Relaxed point defects in Tl4V2O7 (P-3m1)

Each is one defect in a periodic cell, named by the atoms that it adds and removes. Nearby atoms may have rearranged, and its site needn't be the most stable one. Unless it was free, the lattice is the bulk crystal's, which may come from another functional.

V in place of one O atom (O27Tl16V9, charge +4, atomic moments summing to 0.8 μB), loosely relaxed in r2SCAN:
52
Lattice="-5.9553 0 7.7339 -5.9553 0 -7.7339 0 -10.3148 0" pbc="T T T"
Tl -5.773 -6.812 -7.136
V -5.879 -10.246 -5.988
O -5.675 -8.623 -5.505
O -4.564 -0.865 -5.449
O -7.35 -0.549 -5.379
O -4.399 -5.883 -5.297
Tl -5.724 -3.259 -4.59
Tl -5.476 -7.186 -3.397
V -8.156 -6.342 -3.389
Tl -8.789 -1.779 -3.261
Tl -3.037 -1.674 -3.107
O -3.254 -6.74 -2.495
O -7.539 -4.863 -2.513
O -4.698 -9.349 -2.449
O -4.343 -4.16 -2.449
O -5.956 -1.583 -2.37
O -7.47 -9.585 -2.288
O -9.285 -6.893 -2.116
V -3.102 -5.138 -1.874
V -6 -10.289 -1.824
V -9.142 -5.105 -1.633
Tl -3.011 -8.526 -0.734
Tl -5.987 -3.431 -0.747
Tl -9.114 -8.968 -0.601
O -5.87 -10.299 -0.029
O -3.34 -5.229 -0.038
O -8.897 -5.088 0.14
Tl -6.307 -7.012 0.501
Tl -2.864 -1.292 0.451
Tl -8.834 -1.807 0.702
V -3.521 -4.741 1.628
V -5.853 -10.285 1.769
V -8.893 -5.144 1.95
O -2.909 -3.278 1.98
O -6.009 -8.67 2.269
O -7.169 -0.884 2.345
O -4.352 -0.584 2.332
O -7.506 -6.005 2.406
O -8.806 -3.531 2.501
O -3.001 -5.965 2.844
Tl -8.77 -8.945 3.063
Tl -3.022 -9.001 3.248
Tl -6.146 -3.297 3.36
Tl -6.23 -7.012 4.499
O -4.523 -9.806 5.283
O -7.304 -9.397 5.345
O -6.283 -1.68 5.41
O -7.558 -4.483 5.474
O -4.422 -4.19 5.515
V -6.013 -0.064 5.876
Tl -6.143 -3.357 7.204
O -5.951 -10.303 7.679

V in place of one O atom (O27Tl16V9, charge -2, atomic moments summing to 4.4 μB), loosely relaxed in r2SCAN:
52
Lattice="-5.9553 0 7.7339 -5.9553 0 -7.7339 0 -10.3148 0" pbc="T T T"
Tl -6.56 -6.551 -6.602
V -5.884 -0.034 -5.958
O -7.336 -0.793 -5.462
O -4.335 -5.942 -5.371
O -4.519 -0.911 -5.431
O -5.841 -8.781 -5.34
Tl -5.693 -3.537 -4.544
V -8.355 -6.035 -4.07
Tl -5.672 -7.176 -3.259
Tl -8.889 -2.003 -3.35
Tl -3.034 -1.504 -3.241
O -7.727 -4.554 -3.105
O -2.959 -6.843 -2.462
O -8.996 -6.765 -2.355
O -4.491 -4.441 -2.41
O -4.516 -9.593 -2.311
O -7.318 -9.502 -2.321
O -5.973 -1.644 -2.307
V -3.004 -5.197 -1.95
O -10.162 -3.996 -1.761
V -5.951 -0.037 -1.765
V -8.822 -5.047 -1.66
Tl -2.893 -8.519 -0.689
Tl -6.064 -3.598 -0.683
Tl -8.986 -8.474 -0.623
O -2.994 -5.251 -0.192
O -11.837 -0.004 -0.027
O -5.961 -0.033 0.036
O -8.552 -5.527 0.133
Tl -3.033 -1.522 0.522
Tl -8.875 -1.707 0.578
Tl -5.935 -6.72 0.733
V -3.511 -4.852 1.529
V -5.965 -10.278 1.832
V -8.813 -5.257 1.854
O -3.283 -3.258 2.092
O -8.802 -3.572 2.185
O -6.039 -8.65 2.338
O -7.321 -0.833 2.399
O -4.505 -0.66 2.361
O -7.48 -6.038 2.595
O -4.078 -6.04 2.785
Tl -8.712 -8.485 3.156
Tl -2.863 -9.044 3.305
Tl -6.193 -3.363 3.267
Tl -5.821 -6.937 4.701
O -7.595 -4.268 5.302
O -7.353 -9.541 5.366
O -4.552 -9.509 5.354
O -5.952 -1.633 5.401
V -5.934 -0.021 5.912
Tl -6.192 -3.46 7.16

V in place of one Tl atom (O28Tl15V9, charge +4), loosely relaxed in r2SCAN:
52
Lattice="-5.9553 0 7.7339 -5.9553 0 -7.7339 0 -10.3148 0" pbc="T T T"
V -5.955 -10.27 -5.998
O -5.953 -8.451 -5.481
O -7.392 -6 -5.459
O -4.515 -5.999 -5.458
O -7.3 -0.723 -5.405
O -4.609 -0.723 -5.406
V -5.954 -6.808 -5.106
Tl -5.955 -3.136 -4.375
Tl -9.08 -1.81 -3.17
Tl -2.83 -1.812 -3.169
Tl -5.967 -7.235 -2.39
O -4.384 -4.253 -2.405
O -7.527 -4.249 -2.403
O -5.955 -1.57 -2.364
O -8.626 -6.789 -2.294
O -3.276 -6.791 -2.3
O -7.317 -9.396 -2.209
O -4.596 -9.396 -2.212
V -3.045 -5.15 -1.908
V -8.864 -5.147 -1.905
V -5.955 -0.004 -1.735
Tl -5.953 -3.408 -0.667
Tl -9.092 -8.58 -0.582
Tl -2.823 -8.577 -0.583
O -9.028 -5.007 -0.076
O -2.882 -5.012 -0.078
O -5.953 -0.144 0.058
Tl -5.954 -7.007 0.649
Tl -8.867 -1.633 0.625
Tl -3.042 -1.632 0.624
V -8.918 -5.134 1.654
V -2.989 -5.136 1.653
V -5.954 -10.307 1.839
O -7.528 -5.966 2.086
O -4.38 -5.967 2.085
O -5.955 -8.627 2.251
O -8.853 -3.605 2.28
O -3.055 -3.607 2.277
O -7.353 -0.753 2.426
O -4.555 -0.752 2.426
Tl -5.954 -3.403 3.162
Tl -8.741 -8.754 3.38
Tl -3.172 -8.753 3.377
Tl -5.958 -6.78 4.482
O -7.565 -4.52 5.18
O -4.345 -4.521 5.181
O -7.361 -9.571 5.385
O -4.553 -9.569 5.384
O -5.956 -1.674 5.386
V -5.957 -0.06 5.898
Tl -5.956 -3.639 7.002
O -5.956 -0.039 7.728

V in place of one Tl atom (O28Tl15V9, charge +3, atomic moments summing to 0.9 μB), loosely relaxed in r2SCAN:
52
Lattice="-5.9553 0 7.7339 -5.9553 0 -7.7339 0 -10.3148 0" pbc="T T T"
V -5.955 -0.039 -6.004
O -5.955 -8.548 -5.594
O -7.434 -5.988 -5.585
O -4.476 -5.987 -5.584
V -5.955 -6.838 -5.473
O -7.308 -0.782 -5.391
O -4.6 -0.781 -5.391
Tl -5.954 -3.223 -4.377
Tl -9.004 -1.766 -3.174
Tl -2.903 -1.768 -3.174
Tl -5.96 -7.126 -2.571
O -7.524 -4.336 -2.463
O -4.388 -4.339 -2.464
O -8.824 -6.792 -2.285
O -3.08 -6.793 -2.286
O -5.955 -1.607 -2.328
O -7.332 -9.463 -2.235
O -4.579 -9.462 -2.236
V -8.893 -5.144 -1.887
V -3.018 -5.145 -1.888
V -5.955 -0.018 -1.732
Tl -5.955 -3.474 -0.692
Tl -9.017 -8.598 -0.59
Tl -2.895 -8.597 -0.591
O -8.867 -4.992 -0.059
O -3.044 -4.994 -0.059
O -5.954 -0.082 0.073
Tl -8.844 -1.627 0.627
Tl -3.064 -1.627 0.626
Tl -5.955 -6.977 0.684
V -8.879 -5.095 1.684
V -3.032 -5.096 1.683
V -5.955 -10.313 1.866
O -7.535 -5.914 2.24
O -4.374 -5.915 2.241
O -8.883 -3.556 2.303
O -3.028 -3.556 2.302
O -5.955 -8.674 2.36
O -7.359 -0.776 2.43
O -4.549 -0.775 2.429
Tl -5.953 -3.354 3.211
Tl -8.722 -8.707 3.382
Tl -3.191 -8.705 3.381
Tl -5.958 -6.724 4.561
O -7.541 -4.432 5.279
O -4.371 -4.435 5.279
O -5.955 -1.672 5.343
O -7.361 -9.57 5.408
O -4.552 -9.568 5.407
V -5.955 -0.072 5.897
Tl -5.955 -3.546 7.039
O -5.955 -0.165 7.721

Tl in place of one O atom (O27Tl17V8, charge +1), loosely relaxed in r2SCAN:
52
Lattice="-5.9553 0 7.7339 -5.9553 0 -7.7339 0 -10.3148 0" pbc="T T T"
Tl -5.756 -6.993 -7.162
V -5.925 -10.273 -5.909
O -5.876 -8.663 -5.362
O -4.582 -0.851 -5.362
O -7.364 -0.699 -5.384
O -4.479 -5.938 -5.332
Tl -7.663 -5.968 -4.52
Tl -5.63 -3.236 -4.438
Tl -8.928 -1.979 -3.184
Tl -2.882 -1.538 -3.113
Tl -5.412 -7.226 -2.999
O -9.124 -6.762 -2.394
O -2.805 -6.791 -2.378
O -7.714 -4.4 -2.381
O -7.265 -9.511 -2.331
O -4.41 -4.506 -2.323
O -5.99 -1.699 -2.299
O -4.48 -9.67 -2.23
V -2.914 -5.168 -1.85
V -5.941 -0.098 -1.751
V -9.09 -5.182 -1.748
Tl -8.889 -8.652 -0.733
Tl -2.873 -8.585 -0.631
Tl -6 -3.572 -0.647
O -2.748 -5.216 -0.058
O -11.879 -10.215 0.022
O -9.039 -5.262 0.04
O -5.995 -0.11 0.046
Tl -6.124 -6.883 0.605
Tl -8.925 -1.697 0.683
Tl -3.009 -1.557 0.65
V -3.547 -4.751 1.479
V -5.987 -10.311 1.833
V -9.016 -5.184 1.839
O -4.665 -5.77 2.246
O -6.025 -8.674 2.293
O -8.986 -3.557 2.338
O -3.046 -3.379 2.342
O -7.641 -6.029 2.364
O -7.385 -0.774 2.419
O -4.568 -0.732 2.413
Tl -8.675 -8.595 3.168
Tl -3.004 -9.019 3.293
Tl -6.155 -3.342 3.272
Tl -5.89 -6.824 4.425
O -7.57 -4.24 5.317
O -4.506 -9.576 5.38
O -7.317 -9.513 5.371
O -4.506 -4.335 5.469
O -5.992 -1.624 5.49
V -5.926 -10.313 5.955
Tl -6.088 -3.441 7.147

Tl in place of one O atom (O27Tl17V8, charge +3), loosely relaxed in r2SCAN:
52
Lattice="-5.9553 0 7.7339 -5.9553 0 -7.7339 0 -10.3148 0" pbc="T T T"
Tl -5.941 -6.739 -7.027
O -6.229 -8.609 -5.405
O -7.57 -5.852 -5.378
O -4.379 -5.945 -5.327
O -7.686 -0.635 -5.258
O -4.958 -0.693 -4.993
V -6.354 -10.115 -4.643
Tl -5.799 -3.472 -4.493
Tl -5.997 -6.693 -3.219
Tl -2.822 -1.833 -3.228
Tl -8.742 -2.131 -3.074
O -6.721 -9.763 -2.85
O -8.841 -6.856 -2.381
O -4.378 -4.484 -2.399
O -2.866 -6.834 -2.281
O -7.52 -4.421 -2.259
O -4.061 -9.829 -2.077
O -5.482 -1.806 -2.126
V -8.92 -5.263 -1.777
V -2.949 -5.186 -1.82
V -5.554 -0.188 -1.74
Tl -8.714 -8.701 -0.828
Tl -2.577 -8.569 -0.708
Tl -5.893 -3.623 -0.562
Tl -11.897 -10.312 0.002
O -8.972 -5.279 0.023
O -2.938 -5.027 -0.028
O -5.969 -0.022 -0.004
Tl -6.017 -6.691 0.557
Tl -9.315 -1.758 0.7
Tl -3.191 -1.601 0.82
V -6.363 -10.142 1.734
V -8.962 -5.129 1.817
V -2.991 -5.041 1.772
O -6.434 -8.519 2.102
O -7.852 -0.498 2.09
O -4.393 -5.882 2.254
O -9.045 -3.483 2.284
O -7.533 -5.835 2.393
O -3.074 -3.447 2.373
O -5.187 -0.55 2.846
Tl -3.172 -8.17 3.065
Tl -9.081 -8.481 3.227
Tl -5.91 -3.615 3.213
Tl -6.11 -6.827 4.49
V -5.559 -0.182 4.636
O -6.954 -9.601 4.974
O -4.228 -9.663 5.254
O -7.53 -4.372 5.321
O -4.341 -4.448 5.375
O -5.692 -1.683 5.407
Tl -5.975 -3.564 7.019

Tl in place of one O atom (O27Tl17V8, charge -1), loosely relaxed in r2SCAN:
52
Lattice="-5.9553 0 7.7339 -5.9553 0 -7.7339 0 -10.3148 0" pbc="T T T"
Tl -5.813 -7.11 -7.216
V -5.911 -0.026 -5.927
O -4.53 -5.958 -5.372
O -4.566 -0.954 -5.426
O -7.354 -0.781 -5.401
O -5.822 -8.755 -5.339
Tl -7.528 -6.149 -4.679
Tl -5.699 -3.293 -4.411
Tl -8.928 -2.008 -3.197
Tl -2.893 -1.502 -3.199
Tl -5.537 -7.1 -2.642
O -9.073 -6.746 -2.39
O -2.761 -6.736 -2.391
O -4.499 -9.659 -2.271
O -4.426 -4.454 -2.326
O -7.653 -4.382 -2.348
O -6.008 -1.725 -2.317
O -7.309 -9.508 -2.239
V -2.884 -5.091 -1.893
V -9.055 -5.154 -1.763
V -5.941 -0.115 -1.757
Tl -8.935 -8.57 -0.641
Tl -2.961 -8.505 -0.629
Tl -5.984 -3.537 -0.62
O -2.785 -5.063 -0.127
O -11.884 -10.255 0.003
O -9.045 -5.203 0.026
O -5.914 -0.138 0.043
Tl -3.034 -1.624 0.648
Tl -6.163 -6.895 0.665
Tl -8.874 -1.746 0.655
V -3.445 -4.843 1.56
V -9.071 -5.177 1.825
V -5.972 -0.004 1.829
O -4.61 -5.886 2.241
O -5.98 -8.681 2.301
O -9.032 -3.554 2.35
O -7.7 -6.047 2.36
O -3.098 -3.382 2.373
O -7.373 -0.822 2.382
O -4.558 -0.776 2.415
Tl -8.835 -8.469 3.237
Tl -6.126 -3.368 3.265
Tl -2.949 -9.081 3.365
Tl -5.823 -6.903 4.41
O -7.554 -4.124 5.274
O -7.344 -9.457 5.401
O -4.549 -9.438 5.403
O -4.463 -4.274 5.43
O -5.956 -1.57 5.404
V -5.942 -10.273 5.935
Tl -6.053 -3.379 7.1

Tl in place of one O atom (O27Tl17V8, charge -3), loosely relaxed in r2SCAN:
52
Lattice="-5.9553 0 7.7339 -5.9553 0 -7.7339 0 -10.3148 0" pbc="T T T"
V -5.899 -10.265 -6.002
O -5.846 -8.66 -5.529
O -7.364 -0.677 -5.457
O -4.54 -0.798 -5.384
O -4.469 -5.921 -5.336
Tl -7.236 -6.243 -4.574
Tl -5.718 -3.338 -4.379
Tl -8.887 -2.032 -3.283
Tl -2.939 -1.454 -3.226
O -2.824 -6.779 -2.457
O -7.385 -9.578 -2.325
Tl -5.551 -7.109 -2.328
O -4.476 -4.456 -2.31
O -4.553 -9.688 -2.238
O -9.01 -6.768 -2.221
O -7.623 -4.351 -2.237
O -6 -1.782 -2.246
V -2.888 -5.118 -1.956
V -6.018 -0.14 -1.764
V -9.044 -5.137 -1.703
Tl -9.007 -8.633 -0.655
Tl -2.929 -8.556 -0.586
Tl -5.937 -3.587 -0.574
O -2.844 -5.08 -0.206
O -11.768 -0.072 -0.074
O -6.047 -0.073 0.033
O -9.03 -5.038 0.087
Tl -0.525 -6.615 0.293
Tl -3.001 -1.671 0.627
Tl -8.95 -1.759 0.684
Tl -6.119 -6.918 0.8
V -3.142 -5 1.619
V -5.997 -0.048 1.828
V -9.049 -5.099 1.884
O -4.455 -5.944 2.2
O -2.89 -3.431 2.29
O -4.549 -0.803 2.342
O -6.078 -8.745 2.385
O -7.657 -5.943 2.426
O -7.363 -0.942 2.373
O -9.096 -3.477 2.451
Tl -9.004 -8.322 3.194
Tl -2.935 -9.003 3.255
Tl -6.083 -3.423 3.257
Tl -5.772 -6.972 4.516
O -7.559 -4.122 5.234
O -4.556 -9.445 5.298
O -5.88 -1.62 5.324
O -7.365 -9.556 5.407
O -4.439 -4.307 5.392
V -5.917 -0.01 5.872
Tl -6.032 -3.427 7.097

Tl in place of one O atom (O27Tl17V8, charge +2, atomic moments summing to 0.9 μB), loosely relaxed in r2SCAN:
52
Lattice="-5.9553 0 7.7339 -5.9553 0 -7.7339 0 -10.3148 0" pbc="T T T"
Tl -5.946 -6.748 -7.031
O -6.255 -8.618 -5.415
O -7.568 -5.854 -5.378
O -4.371 -5.975 -5.322
O -7.706 -0.649 -5.211
O -4.972 -0.691 -4.97
V -6.374 -10.109 -4.612
Tl -5.791 -3.432 -4.454
Tl -5.993 -6.705 -3.229
Tl -2.815 -1.783 -3.229
Tl -8.722 -2.118 -3.044
O -6.739 -9.734 -2.849
O -8.848 -6.86 -2.392
O -4.387 -4.506 -2.389
O -2.828 -6.822 -2.283
O -7.524 -4.435 -2.247
O -4.034 -9.79 -2.112
O -5.544 -1.851 -2.143
V -8.929 -5.275 -1.776
V -2.94 -5.178 -1.82
V -5.52 -0.21 -1.734
Tl -8.603 -8.779 -0.917
Tl -2.578 -8.592 -0.739
Tl -5.897 -3.603 -0.551
Tl -11.891 -10.302 0.002
O -8.995 -5.291 0.024
O -2.917 -5.015 -0.029
O -5.957 -0.009 -0.002
Tl -6.016 -6.705 0.543
Tl -9.315 -1.729 0.726
Tl -3.298 -1.531 0.907
V -6.39 -10.106 1.73
V -8.972 -5.134 1.816
V -2.984 -5.034 1.771
O -6.368 -8.463 2.126
O -7.877 -0.525 2.113
O -4.39 -5.874 2.239
O -9.084 -3.491 2.283
O -7.524 -5.807 2.383
O -3.067 -3.448 2.387
O -5.17 -0.575 2.849
Tl -3.194 -8.191 3.037
Tl -9.093 -8.531 3.225
Tl -5.917 -3.605 3.223
Tl -6.12 -6.875 4.449
V -5.54 -0.198 4.609
O -6.942 -9.61 4.955
O -4.21 -9.659 5.213
O -7.54 -4.339 5.316
O -4.345 -4.454 5.373
O -5.668 -1.686 5.416
Tl -5.968 -3.557 7.026

One interstitial Tl atom (O28Tl17V8, charge -1), loosely relaxed in r2SCAN:
53
Lattice="-5.9553 0 7.7339 -5.9553 0 -7.7339 0 -10.3148 0" pbc="T T T"
Tl -5.854 -6.964 -7.17
V -6.278 -10.234 -5.887
O -6.239 -8.617 -5.364
O -7.306 -5.811 -5.421
O -4.9 -0.768 -5.376
O -4.283 -6.243 -5.34
O -7.673 -0.704 -5.313
Tl -6.095 -3.27 -4.454
Tl -3.094 -1.755 -3.432
Tl -5.929 -6.767 -3.321
Tl -9.149 -1.588 -3.2
O -4.115 -4.415 -2.456
O -4.674 -9.457 -2.394
O -9.086 -6.637 -2.446
O -7.456 -9.596 -2.312
O -2.783 -6.86 -2.316
O -5.937 -1.646 -2.296
O -7.433 -4.419 -2.182
V -2.769 -5.234 -1.809
V -8.954 -5.068 -1.813
V -6.011 -0.017 -1.812
Tl -3.072 -8.637 -0.66
Tl -5.492 -3.541 -0.683
Tl -8.153 -7.882 -0.517
O -5.94 -10.276 -0.007
O -9.179 -5.174 -0.002
O -2.904 -5.181 0.001
O -0.433 0 0.015
Tl -9.664 -0.031 0.123
Tl -8.089 -2.52 0.479
Tl -5.566 -6.76 0.709
Tl -3.088 -1.651 0.654
V -6.041 -10.283 1.796
V -8.982 -5.251 1.814
V -2.796 -5.077 1.81
O -7.472 -5.906 2.216
O -5.948 -8.668 2.323
O -2.813 -3.445 2.29
O -7.514 -0.676 2.254
O -9.127 -3.675 2.422
O -4.739 -0.889 2.385
O -4.152 -5.88 2.459
Tl -9.073 -8.64 3.244
Tl -5.938 -3.559 3.343
Tl -3.059 -8.532 3.399
Tl -6.025 -7.049 4.5
O -7.603 -9.561 5.304
O -4.243 -4.064 5.341
O -6.146 -1.66 5.387
O -4.833 -9.518 5.48
O -7.272 -4.489 5.463
V -6.233 -0.047 5.92
Tl -5.817 -3.328 7.194

One interstitial Tl atom (O28Tl17V8, atomic moments summing to 0.5 μB), loosely relaxed in r2SCAN:
53
Lattice="-5.9553 0 7.7339 -5.9553 0 -7.7339 0 -10.3148 0" pbc="T T T"
Tl -5.926 -6.918 -7.15
V -6.294 -10.245 -5.884
O -6.251 -8.621 -5.389
O -4.311 -6.246 -5.358
O -7.333 -5.803 -5.41
O -4.896 -0.744 -5.38
O -7.675 -0.709 -5.29
Tl -6.08 -3.263 -4.477
Tl -3.071 -1.765 -3.423
Tl -5.905 -6.759 -3.345
Tl -9.12 -1.571 -3.217
O -4.126 -4.427 -2.473
O -4.661 -9.462 -2.399
O -9.042 -6.6 -2.444
O -7.442 -9.609 -2.322
O -2.812 -6.869 -2.305
O -5.908 -1.649 -2.304
O -7.438 -4.358 -2.221
V -2.786 -5.245 -1.811
V -8.94 -5.024 -1.816
V -5.993 -0.024 -1.814
Tl -5.517 -3.572 -0.748
Tl -3.094 -8.654 -0.648
Tl -8.178 -7.916 -0.595
O -5.931 -10.279 -0.006
O -9.104 -5.176 -0.003
O -2.918 -5.173 -0.003
O -0.424 0 0.022
Tl -9.643 -0.026 0.163
Tl -8.052 -2.519 0.547
Tl -3.116 -1.64 0.65
Tl -5.617 -6.74 0.755
V -6.026 -10.277 1.8
V -8.979 -5.289 1.816
V -2.819 -5.071 1.806
O -5.935 -8.663 2.327
O -7.49 -5.961 2.254
O -2.842 -3.445 2.284
O -7.502 -0.671 2.257
O -9.084 -3.702 2.41
O -4.726 -0.879 2.395
O -4.176 -5.875 2.455
Tl -9.037 -8.646 3.278
Tl -3.057 -8.513 3.383
Tl -5.91 -3.566 3.36
Tl -6.002 -7.05 4.519
O -7.589 -9.554 5.298
O -7.289 -4.51 5.444
O -4.263 -4.056 5.361
O -6.151 -1.651 5.411
O -4.818 -9.53 5.492
V -6.228 -0.034 5.928
Tl -5.891 -3.373 7.163

Tl in place of one V atom (O28Tl17V7, charge -2), loosely relaxed in r2SCAN:
52
Lattice="-5.9553 0 7.7339 -5.9553 0 -7.7339 0 -10.3148 0" pbc="T T T"
Tl -5.973 -6.739 -7.074
Tl -5.696 -10.166 -5.539
O -7.532 -5.73 -5.397
O -4.398 -1.411 -5.353
O -6.294 -8.23 -5.347
O -4.36 -5.844 -5.347
O -7.596 -0.883 -5.171
Tl -6.141 -3.207 -4.597
Tl -5.957 -6.736 -3.332
Tl -3.021 -1.775 -3.273
Tl -8.956 -1.676 -3.23
O -7.378 -9.553 -2.353
O -4.593 -9.543 -2.436
O -2.99 -6.792 -2.392
O -4.287 -4.308 -2.372
O -8.901 -6.777 -2.298
O -7.556 -4.324 -2.295
O -5.958 -1.634 -2.305
V -8.924 -5.164 -1.756
V -2.934 -5.181 -1.838
V -5.963 -0.008 -1.809
Tl -8.998 -8.674 -0.708
Tl -2.931 -8.651 -0.748
Tl -5.88 -3.471 -0.681
O -5.916 -10.258 -0.016
O -8.895 -5.189 0.04
O -2.99 -5.213 -0.041
Tl -5.928 -6.902 0.632
Tl -8.904 -1.812 0.639
Tl -2.837 -1.545 0.735
V -5.976 -10.295 1.788
V -8.851 -5.201 1.834
V -3.041 -5.117 1.757
O -3.206 -3.503 2.237
O -6.026 -8.679 2.325
O -7.548 -6.176 2.339
O -4.376 -6.021 2.316
O -7.368 -0.794 2.299
O -8.592 -3.609 2.35
O -4.606 -0.78 2.364
Tl -2.799 -8.77 3.101
Tl -8.691 -8.482 3.279
Tl -5.931 -3.373 3.287
Tl -5.642 -6.957 4.483
O -4.539 -9.495 5.348
O -7.358 -9.437 5.306
O -5.98 -1.618 5.338
O -7.469 -4.404 5.394
O -4.389 -4.4 5.449
V -5.969 -10.298 5.884
Tl -5.974 -3.336 7.05
O -5.981 -10.295 7.594

Tl in place of one V atom (O28Tl17V7), loosely relaxed in r2SCAN:
52
Lattice="-5.9553 0 7.7339 -5.9553 0 -7.7339 0 -10.3148 0" pbc="T T T"
Tl -5.891 -6.903 -7.033
Tl -5.611 -10.23 -5.497
O -7.669 -6.023 -5.485
O -4.692 -5.351 -5.532
O -4.905 -8.186 -5.201
O -7.509 -0.622 -5.242
Tl -6.353 -3.525 -4.512
Tl -5.897 -6.916 -3.251
Tl -2.918 -1.92 -3.24
Tl -8.913 -1.509 -3.223
O -3.131 -6.968 -2.54
O -4.327 -4.43 -2.471
O -7.41 -9.575 -2.386
O -4.625 -9.508 -2.44
O -7.56 -4.408 -2.377
O -9.067 -6.789 -2.271
O -5.983 -1.625 -2.322
V -3.018 -5.353 -1.924
V -5.987 -0.007 -1.822
V -8.939 -5.184 -1.737
Tl -9.113 -8.733 -0.706
Tl -3.001 -8.661 -0.682
Tl -5.876 -3.536 -0.721
O -3.132 -5.419 -0.135
O -5.975 -10.229 -0.023
O -8.786 -5.229 0.061
Tl -6.25 -6.975 0.734
Tl -8.793 -1.781 0.721
Tl -2.786 -1.501 0.681
V -3.112 -5.256 1.666
V -9.013 -5.189 1.845
V -5.97 -0.026 1.772
O -3.077 -3.617 2.116
O -6.906 -1.335 2.231
O -4.518 -6.015 2.28
O -4.387 -0.314 2.28
O -6.649 -8.872 2.402
O -8.495 -3.675 2.388
O -8.073 -6.497 2.485
O -9.525 -0.355 2.53
Tl -2.901 -8.6 3.197
Tl -5.788 -3.486 3.314
Tl -8.83 -8.641 3.365
Tl -5.784 -6.875 4.546
O -7.535 -9.455 5.199
O -4.659 -9.545 5.237
O -7.515 -4.603 5.393
O -6.133 -1.608 5.43
O -4.403 -4.364 5.569
V -6.096 -10.264 5.854
Tl -6.071 -3.41 7.083
O -6.044 -10.115 7.57

Tl in place of one V atom (O28Tl17V7, charge -1, atomic moments summing to 0.9 μB), loosely relaxed in r2SCAN:
52
Lattice="-5.9553 0 7.7339 -5.9553 0 -7.7339 0 -10.3148 0" pbc="T T T"
Tl -5.94 -6.804 -7.087
Tl -6.012 -10.236 -5.468
O -4.56 -5.372 -5.461
O -7.587 -5.883 -5.438
O -5.455 -8.278 -5.324
O -7.376 -1.467 -5.235
O -4.443 -1.445 -5.157
Tl -5.809 -3.199 -4.499
Tl -6.023 -6.789 -3.344
Tl -8.892 -1.737 -3.194
Tl -2.862 -1.625 -3.157
O -7.263 -9.532 -2.461
O -4.487 -9.652 -2.356
O -8.903 -6.78 -2.442
O -3.079 -6.779 -2.368
O -7.6 -4.289 -2.417
O -4.393 -4.292 -2.423
O -5.985 -1.668 -2.286
V -8.95 -5.177 -1.874
V -3.051 -5.164 -1.831
V -5.931 -0.036 -1.801
Tl -8.927 -8.635 -0.735
Tl -2.936 -8.634 -0.684
Tl -5.996 -3.508 -0.673
O -11.805 -10.279 -0.064
O -8.904 -5.249 -0.074
O -5.991 -10.248 -0.007
O -3.136 -5.189 -0.034
Tl -6.041 -6.903 0.647
Tl -2.921 -1.764 0.704
Tl -8.985 -1.639 0.711
V -8.915 -5.111 1.722
V -5.935 -10.288 1.797
V -3.095 -5.208 1.77
O -8.406 -3.566 2.136
O -5.874 -8.677 2.342
O -7.802 -6.249 2.337
O -4.41 -6.141 2.335
O -3.282 -3.613 2.302
O -4.549 -0.8 2.32
O -7.329 -0.744 2.37
Tl -8.897 -8.573 3.228
Tl -3.226 -8.515 3.258
Tl -5.895 -3.281 3.282
Tl -6.109 -6.812 4.532
O -4.516 -9.424 5.34
O -7.332 -9.457 5.44
O -7.557 -4.426 5.425
O -4.432 -4.415 5.388
O -5.916 -1.585 5.396
V -5.901 -10.268 5.955
Tl -5.969 -3.365 7.051

Tl in place of one V atom (O28Tl17V7, charge +1, atomic moments summing to 0.8 μB), loosely relaxed in r2SCAN:
52
Lattice="-5.9553 0 7.7339 -5.9553 0 -7.7339 0 -10.3148 0" pbc="T T T"
Tl -5.848 -6.835 -6.97
O -7.536 -5.967 -5.322
O -4.348 -5.767 -5.324
O -5.337 -8.393 -5.235
Tl -6.414 -10.029 -5.082
O -7.518 -1.35 -5.093
Tl -6.046 -3.526 -4.47
Tl -5.891 -6.831 -3.188
Tl -2.865 -1.901 -3.225
Tl -8.961 -1.79 -3.135
O -7.068 -9.552 -2.577
O -8.956 -6.783 -2.358
O -4.31 -9.667 -2.312
O -3 -6.792 -2.251
O -7.636 -4.291 -2.338
O -5.776 -1.671 -2.323
O -4.444 -4.411 -2.242
V -8.987 -5.175 -1.799
V -5.769 -0.055 -1.812
V -3.03 -5.18 -1.713
Tl -8.708 -8.631 -0.759
Tl -5.997 -3.471 -0.666
Tl -2.896 -8.614 -0.605
O -5.958 -10.282 -0.029
O -0.129 -10.277 0.019
O -8.934 -5.198 0.001
O -3.007 -5.186 0.083
Tl -8.701 -1.7 0.461
O -11.213 -0.975 0.573
Tl -6.001 -6.792 0.704
Tl -2.965 -1.795 0.779
V -5.979 -10.285 1.779
V -8.914 -5.024 1.797
V -3.009 -5.224 1.88
O -8.925 -3.364 2.197
O -5.841 -8.679 2.317
O -7.472 -0.625 2.276
O -4.361 -6.119 2.411
O -7.515 -5.797 2.393
O -3.152 -3.626 2.439
O -4.682 -0.897 2.362
Tl -5.856 -3.371 3.217
Tl -8.793 -8.461 3.254
Tl -3.348 -8.399 3.292
Tl -6.121 -6.656 4.604
O -4.386 -9.705 5.44
O -7.16 -9.341 5.414
O -4.473 -4.414 5.437
O -7.62 -4.334 5.442
O -6.131 -1.638 5.398
V -5.901 -0.026 5.883
Tl -6.006 -3.46 7.103
